Relaxed structures from a DFT study of interstitial O in amorphous InGaZnO4

They can include metastable forms and reference structures, such as a clean host or a free molecule. Learned potentials proposed many of the starting structures, and made any amorphous part.

A periodic cell (Ga24In24O97Zn24, charge -1, net moment 1 μB), relaxed in HSE06:
169
Lattice="12.9229 0 0 0 12.9229 0 0 0 12.9229" pbc="T T T"
O 5.797 0.712 0.102
Ga 11.239 1.945 0.076
O 8.533 8.348 0.083
O 9.702 2.917 0.155
Ga 6.984 5.034 0.183
Ga 12.806 10.716 0.334
O 1.6 4.017 0.642
In 3.816 0.445 0.679
O 8.775 5.528 0.673
O 11.339 9.782 0.783
O 10.953 0.168 0.934
Ga 9.677 7.105 1
O 6.446 10.483 1.056
Ga 3.377 4.22 1.176
In 6.759 8.43 1.183
O 8.133 0.107 1.27
O 4.683 8.153 1.282
O 3.524 11.18 1.27
O 6.832 3.831 1.633
O 0.458 11.771 1.643
Ga 0.149 0.676 1.667
O 12.126 2.342 1.682
Ga 1.725 6.942 1.774
O 2.061 0.91 1.906
Zn 6.615 1.115 1.867
In 9.157 3.878 1.917
In 12.825 4.349 1.941
O 3.211 5.897 2.14
Ga 5.255 11.119 2.263
Ga 9.637 12.868 2.255
O 4.989 12.911 2.527
O 10.426 7.598 2.569
O 2.093 8.568 2.563
Zn 2.206 11.78 2.561
Zn 10.841 9.547 2.725
O 3.673 3.346 2.777
O 0.393 6.232 2.788
O 7.25 7.408 2.836
O 10.951 4.422 2.908
Ga 3.9 8.446 2.881
O 9.999 11.33 3.125
O 9.617 1.424 3.392
Ga 6.691 3.719 3.518
O 4.441 10.068 3.538
O 12.703 0.742 3.569
In 2.128 2.196 3.646
O 6.521 1.865 3.717
O 0.519 3.435 3.846
O 8.447 4.133 3.819
Zn 3.833 5.084 3.803
Zn 10.939 6.186 3.839
O 6.88 10.986 3.834
In 11.428 2.411 3.857
Zn 1.237 9.406 4.135
O 12.279 9.942 4.119
Ga 6.269 6.799 4.196
O 5.712 5.035 4.264
O 4.517 7.472 4.3
O 1.742 11.326 4.32
Zn 5.024 0.721 4.363
Zn 8.731 11.062 4.54
Zn 0.996 6.357 4.717
In 12.627 12.001 4.669
Zn 8.211 1.378 4.778
O 3.21 1.058 4.865
O 9.486 9.325 5.012
Zn 5.456 10.302 5.13
O 2.777 5.519 5.384
O 9.745 6.322 5.406
O 12.346 5.693 5.524
O 1.62 8.06 5.5
Zn 9.28 4.194 5.619
Ga 8.767 7.828 5.748
Zn 11.173 9.792 5.725
O 4.977 12.179 5.726
O 11.089 3 5.84
O 6.975 7.433 5.754
O 8.145 12.51 5.798
Zn 12.916 3.871 5.892
Zn 3.433 7.392 5.882
O 7.937 2.795 6.042
In 2.771 12.285 6.017
O 11.035 11.845 6.105
O 1.737 3.031 6.411
O 0.707 12.823 6.479
Ga 2.907 4.372 6.811
Zn 11.054 6.077 6.903
O 2.525 10.443 6.946
Zn 6.495 12.041 6.94
O 5.917 9.92 6.951
Zn 1.196 9.061 7.148
O 4.566 3.736 7.296
O 12.273 9.65 7.323
In 9.437 12.426 7.473
O 9.772 4.686 7.624
O 8.754 8.325 7.553
Ga 7.733 2.242 7.724
O 4.146 7.779 7.668
Zn 4.117 9.883 7.749
In 1.025 1.623 7.818
In 6.6 8.089 7.793
In 12.389 11.727 7.847
O 2.968 0.638 7.906
O 6.329 1.037 7.927
O 9.329 1.44 8.194
In 10.845 2.85 8.216
O 12.788 3.495 8.164
In 4.499 1.957 8.345
O 2.339 5.392 8.269
O 11.405 7.181 8.393
O 12.083 0.859 8.598
Zn 5.773 4.607 8.601
O 6.892 6.154 8.577
In 10.418 9.035 8.613
O 7.647 11.825 8.632
O 10.437 11.161 8.786
O 7.496 3.585 8.947
Ga 8.494 5.18 8.858
Ga 2.984 7.022 8.884
O 1.465 8.088 8.944
Zn 0.825 4.648 9.268
O 4.187 10.89 9.384
O 0.886 11.708 9.503
Ga 12.745 7.508 9.575
Ga 6.543 12.912 9.745
In 2.933 12.543 9.824
O 6.327 8.675 9.886
O 4.715 3.537 10.003
O 4.82 0.763 10.084
O 1.569 1.462 10.1
Zn 8.358 10.788 10.148
O 10.354 3.651 10.217
O 9.117 8.994 10.307
O 8.959 5.996 10.436
O 11.95 8.976 10.37
O 12.831 5.933 10.511
O 3.778 6.514 10.461
In 12.658 0.414 10.57
Ga 5.304 10.055 10.561
Zn 0.457 10.22 10.591
O 7.437 1.191 10.792
Ga 3.718 4.722 10.932
O 1.895 4.296 10.954
In 7.71 7.536 11.012
O 6.521 11.392 11.004
In 8.812 2.633 11.134
O 10.63 1.049 11.345
In 10.767 5.376 11.384
In 5.644 2.218 11.583
O 12.062 11.585 11.714
O 7.077 3.748 11.807
O 4.121 9.313 11.781
O 2.939 12.289 11.897
In 1.769 2.429 11.99
In 10.367 9.174 11.986
O 9.127 11.165 11.961
Ga 0.865 5.415 12.168
Ga 10.415 12.348 12.224
O 1.275 9.911 12.342
O 0.125 1.313 12.508
O 6.372 6.742 12.493
In 4.097 7.215 12.472
O 10.826 7.152 12.454
Ga 2.982 10.547 12.547
O 3.69 2.402 12.704
O 4.287 5.028 12.669
O 12.2 4.673 12.776
O 1.823 6.849 12.842
Zn 7.237 11.93 12.837

A periodic cell (Ga24In24O97Zn24, charge -2), relaxed in r2SCAN:
169
Lattice="12.9229 0 0 0 12.9229 0 0 0 12.9229" pbc="T T T"
O 5.809 0.738 0.083
Ga 11.273 1.938 0.096
O 9.738 2.912 0.155
Ga 7.002 5.002 0.173
O 8.494 8.396 0.208
Ga 12.822 10.72 0.363
O 8.81 5.473 0.638
In 3.829 0.428 0.695
O 1.615 4.014 0.656
O 11.34 9.804 0.822
O 6.31 10.62 0.837
O 10.972 0.159 0.957
Ga 9.602 7.091 1.057
O 8.135 0.176 1.246
Ga 3.399 4.201 1.178
O 3.534 11.222 1.236
O 4.856 8.207 1.381
O 6.84 3.776 1.636
In 6.941 8.811 1.611
Ga 0.199 0.665 1.698
O 12.161 2.336 1.703
O 0.488 11.751 1.695
Zn 6.62 1.21 1.843
Ga 1.752 6.943 1.773
O 2.088 0.913 1.932
In 9.162 3.833 1.94
In 12.843 4.357 1.957
O 3.25 5.907 2.142
Ga 5.356 11.139 2.329
Ga 9.621 12.881 2.253
O 5.056 0.017 2.533
O 2.085 8.586 2.548
O 10.42 7.596 2.599
Zn 2.279 11.666 2.607
Zn 10.813 9.545 2.743
O 3.69 3.338 2.793
O 0.414 6.247 2.809
O 7.355 7.216 2.787
O 10.959 4.423 2.929
Ga 3.901 8.571 2.877
O 9.896 11.307 3.1
O 9.609 1.464 3.373
Ga 6.684 3.741 3.538
O 4.181 10.264 3.542
O 6.78 10.339 3.498
O 12.735 0.762 3.599
O 6.523 1.887 3.735
In 2.133 2.187 3.682
O 8.436 4.192 3.836
Zn 3.813 5.065 3.8
In 11.443 2.421 3.877
O 0.536 3.463 3.877
Zn 10.957 6.19 3.854
Zn 1.196 9.39 4.131
O 12.236 9.927 4.125
Ga 6.291 6.809 4.175
O 5.681 5.058 4.267
O 4.605 7.655 4.322
Zn 8.442 10.918 4.326
Zn 5.049 0.703 4.374
O 1.692 11.31 4.353
Zn 1.014 6.372 4.725
In 12.615 11.998 4.673
Zn 8.191 1.329 4.766
O 3.242 1.058 4.895
O 9.428 9.322 4.98
Zn 5.486 10.2 5.008
O 2.812 5.573 5.385
O 9.771 6.311 5.422
O 12.364 5.708 5.536
O 1.634 8.077 5.506
Zn 9.275 4.204 5.625
Zn 11.087 9.819 5.723
O 4.976 12.12 5.676
O 8.079 12.424 5.671
O 6.993 7.361 5.769
Ga 8.771 7.81 5.752
O 11.103 3.006 5.865
Zn 0.013 3.892 5.919
Zn 3.473 7.448 5.865
O 7.961 2.769 6.022
In 2.783 12.254 6.008
O 11.026 11.861 6.099
O 1.777 3.057 6.4
O 0.704 12.839 6.485
Ga 2.927 4.419 6.818
Zn 11.067 6.07 6.922
O 5.904 9.875 6.877
Zn 6.467 11.95 6.88
O 2.489 10.448 7.01
Zn 1.163 9.061 7.154
O 4.592 3.769 7.279
O 12.237 9.654 7.302
In 9.376 12.378 7.376
O 9.77 4.676 7.623
O 8.756 8.319 7.559
Ga 7.738 2.232 7.712
O 4.159 7.779 7.674
Zn 4.13 9.884 7.71
In 1.039 1.639 7.809
In 6.591 8.07 7.797
In 12.362 11.741 7.85
O 2.977 0.626 7.881
O 6.324 1.027 7.886
O 12.8 3.527 8.143
O 9.322 1.392 8.167
In 10.85 2.823 8.206
In 4.496 1.972 8.309
O 2.342 5.416 8.284
O 11.413 7.167 8.41
O 12.08 0.887 8.601
Zn 5.778 4.615 8.621
O 6.904 6.139 8.59
In 10.416 9.027 8.633
O 7.62 11.779 8.552
O 10.39 11.169 8.784
Ga 8.509 5.167 8.885
Ga 2.994 7.05 8.913
O 7.501 3.564 8.952
O 1.459 8.106 8.957
Zn 0.824 4.659 9.282
O 4.214 10.886 9.355
O 0.869 11.704 9.502
Ga 12.746 7.504 9.605
Ga 6.532 12.902 9.668
In 2.939 12.529 9.793
O 6.318 8.67 9.883
O 4.707 3.562 9.999
O 4.817 0.777 10.054
O 1.578 1.479 10.078
Zn 8.38 10.812 10.121
O 10.361 3.643 10.208
O 9.1 8.998 10.339
O 8.969 6.013 10.447
O 11.937 8.977 10.389
O 12.825 5.929 10.537
O 3.796 6.557 10.493
In 12.669 0.414 10.575
Ga 5.314 10.057 10.568
Zn 0.449 10.219 10.604
O 7.451 1.135 10.762
Ga 3.73 4.768 10.945
O 6.535 11.414 10.936
O 1.907 4.311 10.957
In 8.841 2.573 11.125
In 7.694 7.554 11.071
O 10.638 1.041 11.353
In 5.643 2.219 11.546
In 10.724 5.36 11.455
O 12.071 11.581 11.734
O 7.118 3.695 11.809
O 4.118 9.306 11.776
O 2.923 12.299 11.864
In 1.79 2.432 11.985
In 10.336 9.18 12.04
O 9.117 11.178 11.96
Ga 0.875 5.428 12.182
Ga 10.421 12.34 12.246
O 1.276 9.907 12.348
O 6.377 6.624 12.393
O 0.148 1.3 12.517
In 4.273 7.24 12.549
O 10.78 7.16 12.509
Ga 2.99 10.557 12.535
O 3.707 2.406 12.724
O 4.308 5.02 12.689
O 12.21 4.665 12.796
Zn 7.198 12.057 12.762
O 1.837 6.856 12.851

A periodic cell (Ga24In24O97Zn24, charge -2), relaxed in HSE06:
169
Lattice="12.9229 0 0 0 12.9229 0 0 0 12.9229" pbc="T T T"
O 5.803 0.746 0.083
Ga 11.27 1.925 0.106
O 9.731 2.89 0.185
Ga 7.017 5.005 0.165
O 8.485 8.4 0.208
Ga 12.842 10.716 0.341
O 8.82 5.484 0.63
In 3.83 0.426 0.677
O 1.603 4.016 0.661
O 11.368 9.792 0.792
O 6.308 10.613 0.85
O 10.977 0.149 0.96
Ga 9.606 7.105 1.042
O 8.141 0.169 1.237
Ga 3.371 4.25 1.194
O 3.535 11.231 1.227
O 4.865 8.189 1.372
O 6.862 3.811 1.638
In 6.942 8.818 1.619
Ga 0.196 0.658 1.699
O 12.164 2.328 1.7
O 0.505 11.754 1.66
Zn 6.62 1.177 1.848
Ga 1.729 6.946 1.775
O 2.088 0.91 1.928
In 9.168 3.864 1.931
In 12.839 4.348 1.96
O 3.232 5.927 2.163
Ga 9.622 12.859 2.249
Ga 5.34 11.13 2.329
O 5.045 0.008 2.528
O 10.428 7.595 2.584
O 2.085 8.578 2.552
Zn 2.276 11.687 2.597
Zn 10.84 9.551 2.721
O 3.677 3.362 2.786
O 0.411 6.228 2.814
O 7.35 7.239 2.796
O 10.963 4.41 2.924
Ga 3.902 8.54 2.865
O 9.85 11.262 3.053
O 9.625 1.41 3.394
Ga 6.702 3.738 3.53
O 4.177 10.234 3.525
O 6.764 10.34 3.501
O 12.701 0.734 3.582
O 6.519 1.887 3.724
In 2.149 2.189 3.651
O 8.457 4.154 3.829
Zn 3.832 5.08 3.813
Zn 10.946 6.183 3.849
In 11.436 2.4 3.865
O 0.536 3.425 3.865
Zn 1.212 9.409 4.133
O 12.249 9.964 4.121
Ga 6.296 6.813 4.182
O 5.705 5.057 4.256
O 4.597 7.629 4.316
Zn 8.438 10.891 4.325
Zn 5.033 0.705 4.365
O 1.707 11.332 4.353
Zn 1.009 6.373 4.737
In 12.647 12.014 4.707
Zn 8.192 1.325 4.763
O 3.226 1.07 4.891
O 9.434 9.322 5.017
Zn 5.468 10.213 5.005
O 2.81 5.559 5.398
O 9.773 6.309 5.425
O 12.372 5.692 5.55
O 1.627 8.083 5.506
Zn 9.296 4.173 5.628
Zn 11.101 9.851 5.713
O 4.967 12.127 5.679
O 8.085 12.411 5.676
O 11.102 2.994 5.844
O 7 7.372 5.77
Ga 8.778 7.806 5.765
Zn 0.002 3.866 5.902
Zn 3.462 7.44 5.866
O 7.959 2.76 6.021
In 2.785 12.271 6.018
O 11.041 11.886 6.106
O 1.752 3.061 6.443
O 0.712 12.841 6.508
Ga 2.909 4.415 6.835
Zn 11.067 6.058 6.926
O 5.898 9.87 6.878
Zn 6.471 11.949 6.875
O 2.505 10.457 6.991
Zn 1.168 9.077 7.158
O 4.566 3.76 7.301
O 12.242 9.679 7.306
In 9.377 12.384 7.367
O 9.777 4.666 7.64
O 8.758 8.311 7.569
Ga 7.738 2.234 7.711
O 4.137 7.78 7.68
Zn 4.127 9.881 7.725
In 1.033 1.635 7.835
In 6.602 8.078 7.795
O 2.978 0.64 7.896
O 6.323 1.037 7.889
In 12.356 11.749 7.863
O 9.33 1.397 8.142
In 10.839 2.824 8.241
O 12.779 3.498 8.182
In 4.501 1.971 8.319
O 2.331 5.419 8.296
O 11.42 7.191 8.39
O 12.083 0.872 8.625
Zn 5.771 4.615 8.622
O 6.899 6.143 8.567
In 10.413 9.028 8.63
O 7.625 11.8 8.552
O 10.373 11.16 8.759
O 7.488 3.574 8.929
Ga 8.495 5.169 8.877
Ga 2.982 7.051 8.921
O 1.45 8.106 8.963
Zn 0.814 4.658 9.286
O 4.211 10.885 9.369
O 0.877 11.711 9.5
Ga 12.735 7.51 9.602
Ga 6.544 12.914 9.671
In 2.946 12.533 9.795
O 6.332 8.671 9.88
O 4.7 3.572 10.018
O 4.827 0.781 10.05
O 1.579 1.477 10.09
Zn 8.4 10.825 10.113
O 10.335 3.639 10.237
O 9.106 9 10.339
O 8.966 6.018 10.434
O 11.935 8.985 10.383
O 12.807 5.934 10.532
O 3.779 6.556 10.501
In 12.685 0.416 10.585
Ga 5.33 10.062 10.562
Zn 0.462 10.214 10.589
O 7.45 1.157 10.755
O 6.549 11.417 10.93
O 1.891 4.316 10.971
Ga 3.713 4.77 10.958
In 7.707 7.56 11.065
In 8.837 2.571 11.171
O 10.645 1.042 11.368
In 10.721 5.37 11.442
In 5.636 2.218 11.545
O 12.091 11.593 11.728
O 7.113 3.682 11.821
O 4.146 9.309 11.781
O 9.148 11.174 11.95
O 2.949 12.292 11.854
In 1.786 2.441 11.989
In 10.335 9.184 12.032
Ga 0.853 5.435 12.184
Ga 10.442 12.338 12.246
O 1.297 9.914 12.329
O 6.386 6.61 12.362
O 0.149 1.315 12.513
In 4.305 7.246 12.531
O 10.759 7.168 12.483
Ga 3.009 10.556 12.527
O 3.696 2.388 12.7
O 4.282 5.038 12.699
O 12.193 4.683 12.802
Zn 7.193 12.047 12.767
O 1.804 6.851 12.863
